Relaxed structures from a DFT study of the etch step ClF3(g) → ClF2 (near the surface, with no covalent bond to it) + F (on 1 C), where the ClF2 is held as an anion (ClF3 breaking its Cl-F bond) on a free sheet of graphene

They can include metastable forms and reference structures, such as a clean host or a free molecule. Learned potentials proposed many of the starting structures, and made any amorphous part.

A slab (C50), relaxed in r2SCAN+rVV10 with the first atom held:
50
Lattice="12.2736 0 0 -6.1368 10.6293 0 0 0 17.5" pbc="T T F"
C 0 0 6.001
C 2.455 0 6.002
C 4.91 0 6.002
C 7.364 0 6.003
C 9.819 0 6.002
C 0 1.417 6.001
C 2.455 1.417 6.002
C 4.91 1.417 6.002
C 7.365 1.417 6.002
C 9.819 1.417 6.002
C -1.227 2.126 6.001
C 1.228 2.126 6.001
C 3.682 2.126 6.002
C 6.137 2.126 6.002
C 8.592 2.126 6.002
C -1.227 3.543 6.001
C 1.228 3.543 6.002
C 3.683 3.543 6.002
C 6.137 3.543 6.002
C 8.592 3.543 6.001
C -2.455 4.252 6.001
C 0 4.252 6.002
C 2.455 4.252 6.002
C 4.91 4.252 6.002
C 7.364 4.252 6.001
C -2.454 5.669 6.002
C 0 5.669 6.002
C 2.455 5.669 6.002
C 4.91 5.669 6.002
C 7.365 5.669 6.001
C -3.682 6.378 6.001
C -1.227 6.378 6.002
C 1.228 6.378 6.003
C 3.682 6.378 6.003
C 6.137 6.378 6.002
C -3.682 7.795 6.001
C -1.227 7.795 6.002
C 1.228 7.795 6.003
C 3.683 7.795 6.003
C 6.137 7.795 6.001
C -4.909 8.503 6.001
C -2.454 8.504 6.002
C 0 8.503 6.003
C 2.455 8.504 6.003
C 4.91 8.504 6.002
C -4.909 9.921 6.001
C -2.454 9.921 6.002
C 0 9.921 6.003
C 2.455 9.921 6.003
C 4.91 9.921 6.001

A slab (C50ClF3), relaxed in r2SCAN+rVV10 with the first atom held:
54
Lattice="12.2736 0 0 -6.1368 10.6293 0 0 0 17.5" pbc="T T F"
C 0 0 6.001
C 2.455 0 6.006
C 4.91 0 6.004
C 7.364 0.001 5.997
C 9.819 0.001 5.994
C -0.001 1.418 5.994
C 2.455 1.417 6.005
C 4.91 1.417 6.001
C 7.365 1.418 5.985
C 9.819 1.418 5.978
C -1.228 2.126 5.978
C 1.227 2.126 6
C 3.682 2.126 6.004
C 6.137 2.126 5.989
C 8.591 2.126 5.968
C -1.228 3.543 5.968
C 1.227 3.543 5.998
C 3.682 3.543 6.003
C 6.137 3.543 5.982
C 8.592 3.543 5.951
C -2.455 4.251 5.951
C -0.001 4.251 5.985
C 2.454 4.251 6.004
C 4.91 4.251 5.995
C 7.364 4.251 5.963
C -2.454 5.668 5.962
C -0.001 5.668 5.989
C 2.455 5.668 6.004
C 4.91 5.668 5.999
C 7.365 5.667 5.976
C -3.681 6.376 5.976
C -1.227 6.377 5.981
C 1.227 6.377 6.001
C 3.682 6.377 6.005
C 6.137 6.377 5.994
C -3.681 7.794 5.993
C -1.227 7.794 5.995
C 1.227 7.794 6.003
C 3.682 7.794 6.005
C 6.137 7.794 6.001
C -4.909 8.503 6.001
C -2.454 8.503 5.998
C 0 8.503 6.002
C 2.455 8.503 6.005
C 4.909 8.503 6.004
C -4.909 9.92 6.004
C -2.454 9.92 6.005
C 0 9.921 6.003
C 2.455 9.921 5.999
C 4.909 9.921 6.001
F 9.743 2.957 8.854
F 7.4 3.564 9.074
Cl 8.885 4.467 9.1
F -1.853 5.282 9.066

A slab (C50ClF3), relaxed in r2SCAN+rVV10 with the first atom held:
54
Lattice="12.2736 0 0 -6.1368 10.6293 0 0 0 17.5" pbc="T T F"
C 0 0 6.001
C 2.455 0 6.005
C 4.91 -0.001 6.007
C 7.365 0 6.006
C 9.819 0 6
C 0 1.418 5.983
C 2.455 1.417 5.997
C 4.91 1.417 6.007
C 7.365 1.417 6.003
C 9.82 1.417 5.986
C -1.227 2.126 5.968
C 1.228 2.127 5.981
C 3.682 2.126 6.001
C 6.138 2.125 6.005
C 8.593 2.125 5.991
C -1.227 3.543 5.953
C 1.228 3.543 5.965
C 3.682 3.543 5.997
C 6.138 3.543 6.004
C 8.593 3.542 5.986
C -2.454 4.251 5.968
C 0 4.252 5.951
C 2.455 4.251 5.982
C 4.91 4.251 6.003
C 7.365 4.251 5.998
C -2.453 5.668 5.977
C 0.001 5.668 5.967
C 2.455 5.668 5.989
C 4.91 5.668 6.005
C 7.365 5.668 6
C -3.681 6.376 5.994
C -1.227 6.376 5.977
C 1.227 6.376 5.985
C 3.682 6.377 6.002
C 6.137 6.377 6.006
C -3.681 7.794 6.002
C -1.227 7.793 5.994
C 1.228 7.793 5.998
C 3.683 7.794 6.006
C 6.137 7.794 6.009
C -4.909 8.503 6.008
C -2.454 8.502 6.002
C 0.001 8.502 6
C 2.455 8.503 6.005
C 4.91 8.503 6.009
C -4.909 9.92 6.006
C -2.454 9.92 6.007
C 0.001 9.92 6.006
C 2.455 9.92 6.005
C 4.91 9.92 6.004
F -1.207 4.843 8.839
F 10.495 2.492 9.102
Cl -0.282 3.375 9.113
F 1.163 4.341 9.065

A slab (C50ClF3, net moment 0.7 μB), relaxed in r2SCAN+rVV10 with the first atom held:
54
Lattice="12.2736 0 0 -6.1368 10.6293 0 0 0 17.5" pbc="T T F"
C 0 0 6.001
C -1.227 3.542 5.933
C 1.227 3.543 5.95
C 0 4.25 5.931
C 2.455 -0.001 6.012
C 9.82 0 6.01
C 0 1.417 5.971
C 2.454 1.417 5.998
C 4.91 1.416 6.022
C 7.366 1.416 6.019
C 9.82 1.417 5.987
C -1.227 2.126 5.955
C 1.227 2.126 5.969
C 3.682 2.125 6.009
C 6.138 2.124 6.023
C 8.593 2.125 5.999
C 3.681 3.542 6.005
C 6.138 3.542 6.021
C 8.595 3.542 5.988
C -2.453 4.25 5.958
C 7.366 4.25 6.009
C 2.454 4.25 5.98
C 4.909 4.25 6.019
C -2.453 5.666 5.972
C 0 5.666 5.957
C 2.454 5.666 5.995
C 4.91 5.667 6.021
C 7.366 5.667 6.012
C -3.68 6.375 6
C -1.226 6.374 5.973
C 1.227 6.374 5.988
C 3.681 6.375 6.016
C 6.138 6.375 6.022
C -3.681 7.792 6.012
C -1.227 7.791 6.002
C 1.227 7.792 6.011
C 3.682 7.793 6.023
C 6.137 7.793 6.023
C -4.909 8.502 6.019
C -2.454 8.501 6.013
C 0 8.5 6.015
C 2.455 8.501 6.023
C 4.91 8.502 6.024
C -4.909 9.92 6.012
C -2.454 9.919 6.02
C 0.001 9.918 6.026
C 2.456 9.919 6.023
C 4.91 9.92 6.013
C -1.227 10.628 6.024
C 1.228 10.628 6.025
F -1.234 4.931 8.588
F 1.283 4.268 8.94
F 10.562 2.379 9.021
Cl -0.209 3.313 9.028

A slab (C50ClF3), relaxed in r2SCAN+rVV10 with the first atom held:
54
Lattice="12.2736 0 0 -6.1368 10.6293 0 0 0 17.5" pbc="T T F"
C 0 0 6.001
C 2.455 0 6.007
C 4.91 0 6.011
C 7.364 -0.001 6.008
C 9.819 0 6
C 0 1.417 5.999
C 2.455 1.417 6.008
C 4.91 1.417 6.012
C 7.364 1.417 6.007
C 9.819 1.416 5.995
C -1.226 2.126 5.995
C 1.227 2.126 6.005
C 3.682 2.126 6.011
C 6.137 2.126 6.01
C 8.592 2.123 6.001
C -1.224 3.542 6
C 1.228 3.543 6.007
C 3.682 3.543 6.01
C 6.136 3.543 6.006
C 8.589 3.541 6.01
C -2.452 4.253 6.01
C 0.001 4.252 6.006
C 2.455 4.252 6.01
C 4.909 4.252 6.007
C 7.362 4.253 6
C -2.454 5.672 6
C 0.001 5.669 6.01
C 2.455 5.669 6.011
C 4.91 5.669 6.005
C 7.364 5.669 5.994
C -3.682 6.378 5.995
C -1.227 6.379 6.006
C 1.227 6.378 6.012
C 3.682 6.378 6.008
C 6.137 6.378 5.999
C -3.682 7.795 6
C -1.227 7.796 6.008
C 1.228 7.795 6.011
C 3.682 7.795 6.007
C 6.137 7.795 6.001
C -4.909 8.503 6.001
C -2.455 8.503 6.005
C 0 8.504 6.01
C 2.455 8.503 6.009
C 4.91 8.504 6.003
C -4.909 9.92 6.003
C -2.454 9.921 6.008
C 0 9.921 6.01
C 2.455 9.921 6.005
C 4.91 9.921 6.001
F 10.114 2.398 8.908
Cl 9.216 3.883 8.88
F 8.316 5.366 8.914
F 9.225 3.885 10.547
